Relaxed structures: amorphous Ge41Se30Te29

A learned potential made each cell by melting and quenching, and DFT then relaxed it at 0 K.

A cell of the glass, with its volume free (Ge41Se30Te29), relaxed in r2SCAN+rVV10:
100
Lattice="14.3826 0 0 0 14.3826 0 0 0 14.3826" pbc="T T T"
Ge 8.961 6.345 0.082
Te 9.072 9.083 0.216
Ge 6.672 0.94 0.343
Se 1.956 1.068 0.27
Se 4.947 2.903 0.507
Se 12.717 6.247 0.484
Se 9.546 12.845 0.649
Ge 3.286 13.476 0.802
Te 4.804 9.771 0.975
Se 13.081 14.343 1.017
Ge 2.214 9.759 1.116
Te 1.144 12.078 1.229
Ge 10.072 1.869 1.739
Ge 2.294 2.926 1.979
Ge 11.446 13.041 2.152
Ge 12.473 4.899 2.462
Se 7.665 1.644 2.627
Te 8.07 11.752 2.564
Se 10.225 4.194 2.7
Se 4.711 13.88 2.681
Te 1.259 8.323 3.068
Se 6.599 4.852 3.163
Ge 4.119 5.634 3.167
Se 12.157 11.044 3.2
Te 13.99 2.889 3.258
Se 8.928 7.855 3.746
Ge 8.231 13.98 3.801
Te 3.608 1.426 3.989
Te 10.771 0.314 4.102
Se 12.636 6.468 4.242
Te 4.85 8.006 4.455
Ge 7.081 6.679 4.646
Te 0.231 13.858 4.821
Ge 1.484 9.836 5.219
Ge 10.747 11.545 5.187
Ge 10.458 5.551 5.3
Se 3.561 11.125 5.294
Ge 5.946 3.522 5.369
Se 3.542 4.47 5.392
Ge 14.236 4.465 5.612
Ge 9.686 9.245 5.61
Te 6.716 13.115 5.683
Ge 14.379 11.635 6.133
Ge 2.485 0.016 6.21
Te 11.856 3.502 6.586
Se 8.922 1.897 6.664
Ge 4.042 6.668 6.766
Te 1.287 7.688 6.801
Te 7.204 5.505 6.926
Se 12.359 10.864 6.972
Te 0.853 1.947 7.204
Te 7.616 9.629 7.224
Te 11.083 7.628 7.345
Ge 7.148 0.518 7.514
Ge 3.565 11.2 7.664
Te 5.159 2.161 8.136
Se 11.968 14.265 8.429
Te 1.199 11.966 8.455
Se 4.217 9.088 8.63
Se 5.2 12.609 8.618
Ge 9.987 1.111 8.653
Ge 10.973 4.823 8.868
Ge 9.033 8.259 8.914
Te 2.322 3.151 9.346
Ge 3.414 0.451 9.393
Ge 1.736 8.863 9.352
Se 13.516 4.898 9.52
Se 8.253 14.064 9.488
Se 10.233 2.873 10.213
Te 7.875 6.317 10.247
Ge 5.736 10.734 10.346
Ge 14.171 2.692 10.583
Se 2.239 6.619 10.619
Se 13.231 8.481 10.607
Ge 12.422 0.784 10.671
Ge 6.588 2.258 10.729
Te 9.737 10.084 10.732
Ge 14.27 6.446 11.215
Se 5.154 4.327 11.397
Te 3.374 10.968 11.633
Se 14.298 13.723 11.617
Te 4.717 0.492 11.817
Se 9.801 6.152 11.944
Ge 0.125 10.338 11.953
Ge 7.53 9.486 12.391
Te 10.431 14.165 12.414
Ge 11.021 8.51 12.578
Ge 3.316 7.645 12.733
Te 7.079 12.193 12.721
Ge 3.322 2.672 12.857
Se 13.776 3.03 13.009
Ge 12.673 13.242 13.26
Te 8.377 2.7 13.365
Ge 14.364 5.26 13.429
Ge 6.324 4.318 13.464
Se 1.13 8.598 13.62
Ge 4.677 11.839 13.717
Te 12.557 10.697 13.81
Se 6.502 6.53 14.166
Te 2.404 5.458 14.368

A cell of the glass, with its volume free (Ge41Se30Te29), relaxed in r2SCAN+rVV10:
100
Lattice="14.4767 0 0 0 14.4767 0 0 0 14.4767" pbc="T T T"
Ge 8.856 4.185 0.03
Ge 4.783 9.285 0.016
Ge 11.283 1.17 0.123
Ge 5.836 1.283 0.095
Ge 2.841 6.264 0.639
Ge 9.159 14.394 0.755
Se 13.435 0.867 1.042
Se 11.764 6.702 1.183
Te 6.195 13.398 1.298
Ge 4.624 3.043 1.382
Se 2.526 1.803 1.492
Se 1.045 4.981 1.507
Ge 7.448 6.559 1.625
Se 10.748 12.512 1.721
Ge 3.267 13.129 2.208
Se 8.187 4.38 2.328
Ge 1.349 10.139 2.331
Te 4.865 6.906 2.437
Te 8.393 8.9 2.397
Te 4.095 10.552 2.384
Ge 12.99 13.519 2.611
Ge 13.592 6.061 2.68
Se 8.922 1.269 2.794
Ge 10.797 7.995 2.945
Se 12.542 3.896 3.002
Ge 7.024 0.08 3.539
Ge 4.216 4.466 3.584
Te 12.581 9.705 3.705
Se 1.672 8.129 3.878
Te 1.077 12.262 4.126
Te 4.794 1.183 4.386
Se 10.305 6.417 4.69
Ge 13.822 7.533 4.814
Te 12.114 0.471 4.947
Ge 13.314 2.754 4.895
Se 6.184 4.91 5.009
Te 1.305 2.075 5.299
Se 7.663 13.005 5.269
Ge 6.053 2.796 6.009
Te 2.274 4.563 5.989
Ge 2.538 8.963 5.985
Se 8.363 2.242 6.139
Te 5.104 8.427 6.051
Se 9.566 10.255 6.321
Ge 2.121 11.422 6.402
Ge 9.935 7.878 6.552
Se 12.717 4.257 6.744
Se 4.289 12.352 6.668
Ge 7.956 0.094 7.062
Se 13.175 11.997 7.099
Se 1.525 7.515 7.606
Ge 11.129 1.776 7.656
Se 12.136 8.086 7.7
Ge 4.995 10.38 7.743
Ge 11.539 10.393 7.719
Te 8.248 6.55 8.033
Ge 5.29 2.414 8.323
Te 10.067 13.671 8.291
Ge 1.874 3.811 8.47
Ge 0.656 11.369 8.467
Ge 13.934 3.357 8.62
Ge 14.391 8.982 8.732
Se 6.293 0.283 8.786
Se 3.031 1.738 8.815
Se 13.194 1.137 8.958
Se 6.883 10.831 9.123
Ge 11.002 5.66 9.236
Ge 4.597 6.355 9.172
Se 3.404 9.709 9.471
Te 9.762 3.258 9.813
Te 6.15 4.219 9.934
Ge 8.556 8.357 10.12
Te 10.884 10.879 10.214
Se 2.382 5.327 10.267
Te 1.151 13.113 10.389
Se 13.223 4.641 10.517
Ge 9.421 0.286 10.807
Ge 5.352 9.956 10.789
Ge 11.966 2.544 11.202
Te 14.406 8.123 11.216
Te 6.059 7.496 11.336
Se 10.419 6.98 11.426
Ge 3.392 3.188 11.478
Ge 11.96 8.924 11.575
Te 7.6 13.142 11.91
Ge 1.886 11.21 12.139
Te 0.887 2.342 12.3
Te 11.626 14.058 12.335
Se 4.432 0.62 12.73
Te 4.62 11.461 12.821
Te 7.864 2.142 13.164
Te 8.521 10.948 13.293
Te 4.404 4.685 13.709
Ge 2.289 0.822 13.815
Te 11.401 3.728 13.825
Se 8.167 6.371 13.839
Te 2.313 8.407 13.807
Se 12.243 9.832 13.833
Ge 10.931 11.831 13.848
Te 1.467 12.838 14.43

A cell of the glass, with its volume free (Ge41Se30Te29), relaxed in r2SCAN+rVV10:
100
Lattice="14.5187 0 0 0 14.5187 0 0 0 14.5187" pbc="T T T"
Ge 7.978 5.317 0.321
Se 14.384 10.947 0.294
Se 3.834 11.097 0.349
Te 5.96 7.048 0.369
Te 1.47 0.098 0.6
Ge 2.892 2.562 0.634
Te 0.33 3.811 0.613
Ge 1.935 9.766 0.624
Se 8.549 13.87 0.595
Ge 0.677 6.392 0.921
Se 12.956 7.401 0.999
Ge 9.322 9.612 1.41
Te 6.568 2.986 1.688
Ge 4.81 5.182 1.946
Ge 13.203 9.668 1.944
Se 12.325 0.188 2.256
Ge 2.94 12.078 2.515
Se 10.506 4.081 2.643
Se 7.574 11.06 2.585
Ge 0.072 0.888 2.686
Se 11.215 10.617 2.714
Se 8.959 7.475 2.773
Te 4.826 13.938 2.792
Se 1.966 6.599 2.921
Ge 1.965 8.984 3.002
Ge 6.52 8.454 3.209
Ge 8.471 3.135 3.414
Ge 0.23 3.342 3.376
Te 2.933 2.922 3.545
Te 8.829 0.566 3.997
Se 14.443 9.74 3.973
Te 3.879 9.984 4.323
Ge 3.055 0.464 4.374
Ge 11.454 0.604 4.432
Te 12.776 6.751 4.359
Se 0.91 13.996 4.507
Te 5.559 5.918 4.566
Ge 11.262 4.7 4.823
Ge 8.09 11.285 4.942
Ge 9.736 8.315 4.97
Ge 7.498 4.346 5.336
Se 7.295 9.102 5.669
Te 12.277 2.613 5.986
Te 6.286 12.972 6.024
Te 11.951 13.074 5.961
Se 2.147 4.363 6.204
Te 9.41 5.868 6.352
Ge 10.191 11.136 6.479
Ge 8.4 0.306 6.701
Te 4.018 0.79 6.859
Ge 13.289 7.215 6.866
Se 1.088 7.885 6.856
Te 7.268 2.689 7.296
Ge 2.13 2.456 7.59
Se 0.266 0.954 7.674
Te 2.534 11.618 7.911
Ge 1.291 5.756 7.954
Se 11.931 8.803 7.963
Ge 13.973 10.26 8.234
Te 13.303 5.061 8.304
Ge 6.3 11.412 8.296
Se 8.817 12.124 8.612
Te 8.228 8.492 8.979
Ge 3.168 13.895 9.203
Te 12.406 12.13 9.739
Se 11.936 2.069 9.825
Se 5.618 13.352 9.791
Ge 14.171 1.194 9.942
Ge 2.612 3.298 9.858
Se 4.79 2.405 10.042
Se 2.572 5.666 9.979
Se 10.231 5.053 10.05
Se 0.442 9.003 10.237
Ge 9.247 10.432 10.321
Ge 2.192 10.634 10.291
Ge 8.67 6.72 10.769
Te 6.269 5.898 10.895
Te 4.342 9.538 11.146
Ge 14.066 13.584 11.163
Te 8.945 0.208 11.336
Se 1.058 2.429 11.405
Ge 11.554 10.157 11.461
Ge 5.085 12.089 11.946
Ge 11.251 1.461 12.021
Se 13.599 5.905 12.018
Te 1.752 12.53 12.086
Ge 11.328 5.339 12.151
Ge 5.068 2.767 12.371
Te 7.489 3.855 12.374
Te 7.535 10.837 12.396
Ge 13.75 8.366 12.639
Se 3.41 4.21 13.072
Te 9.793 7.261 13.13
Ge 9.162 12.774 13.128
Te 13.19 0.284 13.332
Se 11.157 11.559 13.44
Se 5.309 0.69 13.462
Se 10.962 3.37 13.495
Te 1.968 7.676 13.511
Ge 7.714 1.262 13.78

A cell of the glass, with its volume free (Ge41Se30Te29), relaxed in r2SCAN+rVV10:
100
Lattice="14.2865 0 0 0 14.2865 0 0 0 14.2865" pbc="T T T"
Se 13.992 3.58 0.108
Ge 4.787 3.423 0.163
Te 11.492 5.734 0.173
Se 2.002 11.737 0.181
Se 2.907 1.745 0.326
Te 4.753 8.344 0.267
Ge 9.376 7.27 0.476
Te 9.662 2.122 0.689
Ge 7.721 10.287 0.734
Te 12.841 13.917 0.887
Ge 13.258 7.403 1.146
Te 12.66 9.9 1.649
Te 9.216 12.321 1.845
Ge 0.346 1.998 1.964
Te 3.404 5.554 2.246
Se 5.203 11.924 2.318
Ge 4.317 9.702 2.397
Te 5.567 1.884 2.688
Se 7.692 5.274 2.72
Te 9.683 8.385 2.904
Se 1.962 9.616 2.868
Ge 10.476 3.884 3.019
Ge 11.487 0.213 3.235
Se 13.94 6.556 3.303
Se 12.55 2.471 3.519
Ge 1.926 7.335 3.52
Te 1.802 3.767 3.796
Se 5.712 8.38 3.8
Se 2.571 14.146 3.899
Ge 7.048 3.494 4.118
Ge 4.556 12.884 4.447
Ge 3.627 1.947 4.592
Ge 8.487 6.705 4.612
Se 13.011 12.965 4.645
Ge 8.596 14.155 4.577
Se 9.072 2.421 4.824
Se 10.717 5.499 5.146
Te 11.35 9.181 5.434
Se 7.859 10.943 5.432
Se 2.932 7.15 5.698
Ge 5.734 9.802 5.671
Te 6.122 0.098 5.887
Se 3.816 11.16 5.916
Se 5.872 4.414 5.989
Te 0.353 2.031 6.2
Ge 0.628 13.593 6.265
Ge 11.719 12.055 6.674
Se 0.527 10.101 6.783
Ge 8.936 8.68 6.933
Se 9.704 13.74 6.939
Ge 2.807 2.129 7.023
Se 13.87 6.278 7.036
Ge 9.911 4.565 7.201
Ge 1.328 7.895 7.244
Se 5.988 8.437 7.532
Ge 12.251 7.948 7.585
Ge 8.272 11.918 7.622
Ge 7.492 4.131 7.756
Te 11.391 2.667 8.089
Se 3.143 0.19 8.336
Te 2.917 4.358 8.361
Se 7.35 1.948 8.604
Te 10.246 6.699 8.71
Te 13.277 13.275 8.692
Se 9.575 10.317 8.802
Ge 4.832 10.1 9.034
Ge 0.215 10.959 9.062
Ge 0.216 3.756 9.216
Te 6.352 12.549 9.247
Se 6.633 5.695 9.348
Te 2.487 7.697 9.602
Ge 9.506 1.734 9.876
Te 12.661 9.158 10.004
Ge 3.195 1.402 10.425
Ge 4.755 3.463 10.391
Te 2.371 11.65 10.492
Se 13.553 5.296 10.986
Ge 0.221 7.412 10.96
Se 0.814 1.884 11.066
Ge 8.375 6.343 11.051
Te 6.055 8.802 11.113
Se 9.727 3.955 11.23
Ge 7.809 11.017 11.259
Te 3.993 13.747 12.017
Te 10.037 13.372 12.098
Te 3.312 4.89 12.294
Se 13.175 11.285 12.257
Ge 1.236 13.139 12.499
Te 6.293 1.835 12.65
Ge 4.461 10.375 12.782
Ge 1.612 3.059 13.098
Ge 8.309 3.426 13.087
Te 9.576 9.321 13.089
Ge 11.638 1.155 13.253
Se 6.553 11.866 13.363
Te 7.248 5.772 13.622
Te 0.985 7.857 13.606
Ge 0.147 10.375 14.027
Ge 11.124 11.685 14.087
Ge 8.229 13.937 14.107

A cell of the glass, with its volume free (Ge41Se30Te29), relaxed in r2SCAN+rVV10:
100
Lattice="14.4321 0 0 0 14.4321 0 0 0 14.4321" pbc="T T T"
Ge 12.87 5.551 0.106
Te 6.579 2.745 0.373
Se 2.012 11.235 0.622
Se 10.548 13.839 0.806
Ge 3.675 9.604 0.888
Se 13.437 9.035 1.165
Te 3.131 0.421 1.305
Ge 4.247 2.891 1.388
Se 2.576 7.557 1.597
Te 9.871 3.061 1.688
Te 14.174 3.873 1.848
Se 6.455 7.595 1.871
Ge 8.902 12.192 1.916
Ge 8.684 6.122 2.081
Se 5.266 10.792 2.194
Se 14.049 12.569 2.455
Ge 0.738 8.619 2.715
Ge 11.829 13.395 2.679
Ge 7.679 9.577 2.842
Ge 12.01 3.166 3.116
Se 10.033 8.066 3.155
Se 4.439 4.219 3.375
Ge 4.315 12.612 3.663
Ge 1.818 5.513 3.831
Se 10.502 11.833 3.786
Ge 0.552 0.885 3.927
Se 1.892 10.311 4.024
Te 7.046 13.115 4.041
Se 12.364 0.925 4.098
Se 14.143 7.191 4.324
Se 7.916 5.381 4.418
Se 4.973 1.045 4.739
Ge 0.046 11.728 4.68
Ge 8.939 7.362 5.144
Ge 3.736 2.995 5.342
Se 3.196 7.026 5.367
Te 6.787 8.946 5.407
Te 11.685 4.109 5.505
Te 1.135 3.297 5.61
Ge 9.779 2.134 5.852
Se 13.048 10.315 5.891
Ge 1.095 8.502 6.118
Te 0.869 13.726 6.107
Ge 7.027 11.555 6.316
Te 4.18 11.672 6.385
Ge 4.807 14.2 6.767
Se 5.093 4.25 6.872
Se 9.83 11.216 6.998
Te 10.595 7.182 7.162
Te 11.293 0.365 7.474
Ge 2.912 5.981 7.648
Ge 13.343 11.761 8.042
Ge 6.983 13.872 8.023
Se 3.273 0.988 8.096
Te 8.855 3.457 8.105
Ge 6.671 7.008 8.233
Te 0.195 6.841 8.41
Ge 9.431 13.185 8.364
Ge 9.924 9.312 8.486
Ge 4.748 2.836 8.814
Se 1.155 10.904 8.87
Ge 7.026 1.746 9.034
Te 4.221 7.987 8.957
Te 12.873 3.435 9.052
Ge 10.608 2.026 9.733
Ge 0.12 9.021 9.796
Te 7.704 9.115 9.818
Se 6.534 5.122 9.891
Te 5.718 12.689 9.942
Te 11.987 9.996 10.023
Te 2.788 4.173 10.096
Se 14.339 14.258 10.127
Ge 12.296 5.541 10.77
Te 9.817 12.737 10.93
Ge 14.128 2.102 10.972
Ge 4.688 6.096 11.225
Ge 9.204 7.007 11.337
Se 7.58 1.646 11.358
Ge 7.447 13.693 11.549
Se 3.968 1.675 11.88
Te 10.028 4.264 11.876
Se 2.893 12.678 12.006
Te 1.197 8.293 12.094
Ge 0.687 13.513 12.259
Ge 1.649 3.045 12.47
Se 14.086 4.946 12.471
Te 12.249 1.328 12.818
Ge 5.09 3.799 12.799
Se 7.228 6.494 12.787
Te 13.263 11.761 12.798
Se 4.709 9.189 13.221
Ge 4.198 14.227 13.336
Te 10.644 7.993 13.484
Ge 0.359 10.001 13.856
Te 8.852 10.071 13.927
Te 6.549 13.065 13.897
Ge 11.399 3.593 14.019
Ge 6.796 8.408 14.066
Te 0.308 0.889 14.249
Se 3.179 4.449 14.392

A cell of the glass, with its volume free (Ge41Se30Te29), relaxed in r2SCAN+rVV10:
100
Lattice="14.4766 0 0 0 14.4766 0 0 0 14.4766" pbc="T T T"
Te 5.84 13.48 0.04
Ge 3.345 9.407 0.114
Ge 13.965 9.444 0.116
Te 9.15 8.178 0.312
Ge 5.692 8.404 0.29
Se 12.832 0.181 0.352
Ge 2.136 2.846 0.356
Se 2.432 0.475 0.471
Ge 7.711 11.405 0.525
Ge 11.516 6.011 0.565
Ge 1.203 6.189 1.16
Ge 4.239 3.967 1.264
Se 12.61 3.592 1.442
Ge 0.415 14.352 1.584
Te 11.947 10.058 1.814
Ge 10.64 12.921 1.77
Te 1.498 8.78 1.928
Te 5.008 10.695 1.921
Se 8.959 4.111 1.998
Ge 0.448 3.308 2.234
Ge 8.963 6.495 2.327
Se 0.889 12.152 2.262
Te 8.962 0.688 2.364
Te 5.627 2.103 2.53
Te 3.538 5.914 2.759
Se 8.862 11.462 3.112
Te 11.403 6.819 3.412
Se 6.947 7.192 3.372
Se 0.174 1.244 3.471
Ge 13.423 11.417 3.525
Ge 12.225 4.264 3.761
Te 5.594 13.311 4.25
Ge 8.215 13.503 4.164
Te 0.231 4.762 4.458
Se 12.206 13.255 4.462
Ge 5.836 10.572 4.622
Te 3.884 2.296 4.672
Te 11.051 2.299 5.1
Te 0.08 9.961 5.311
Ge 6.908 5.996 5.41
Se 3.549 10.167 5.524
Ge 5.574 3.876 5.914
Se 9.153 5.679 6.166
Ge 12.612 8.398 6.237
Te 10.279 9.765 6.246
Ge 11.144 12.186 6.351
Se 2.459 13.722 6.38
Ge 4.735 0.179 6.555
Te 9.123 13.808 6.619
Se 5.913 7.666 6.75
Te 1.608 7.358 6.785
Se 7.184 2.412 6.883
Te 12.673 5.523 7.011
Ge 3.286 11.708 7.271
Ge 12.066 3.025 7.407
Te 3.756 4.426 7.686
Ge 8.439 4.173 7.874
Se 13.941 1.715 8.147
Se 5.508 11.904 8.245
Se 12.557 12.704 8.193
Ge 0.458 5.571 8.584
Ge 5.319 6.329 8.593
Ge 12.565 8.697 8.797
Ge 2.075 8.664 8.927
Se 1.736 11.018 8.941
Te 10.22 2.944 9.276
Se 7.202 5.239 9.656
Ge 11.934 10.944 9.665
Se 3.646 0.46 9.776
Se 10.981 7.244 9.894
Ge 8.769 8.264 9.904
Ge 4.907 2.641 10.09
Te 4.336 8.16 10.148
Ge 5.195 13.243 10.218
Te 0.066 7.753 10.393
Ge 13.667 1.719 10.506
Se 2.609 3.643 10.487
Te 9.434 10.933 10.453
Te 7.513 14.395 10.46
Se 11.674 0.518 11.188
Te 0.994 0.159 11.559
Te 13.536 4.009 11.788
Te 13.168 11.284 12.047
Ge 8.429 7.052 12.382
Ge 4.843 11.969 12.471
Ge 1.575 3.967 12.617
Se 9.724 5.017 12.591
Se 6.042 6.326 12.644
Te 6.522 9.969 12.629
Ge 13.231 13.898 12.601
Ge 6.966 0.735 12.84
Se 5.131 2.33 12.76
Ge 10.565 10.538 12.994
Se 2.656 11.223 13.076
Te 2.503 6.307 13.27
Se 9.034 1.681 13.508
Se 9.716 12.692 13.821
Ge 5.947 4.323 13.927
Se 13.289 7.164 13.904
Ge 8.362 3.862 14.16
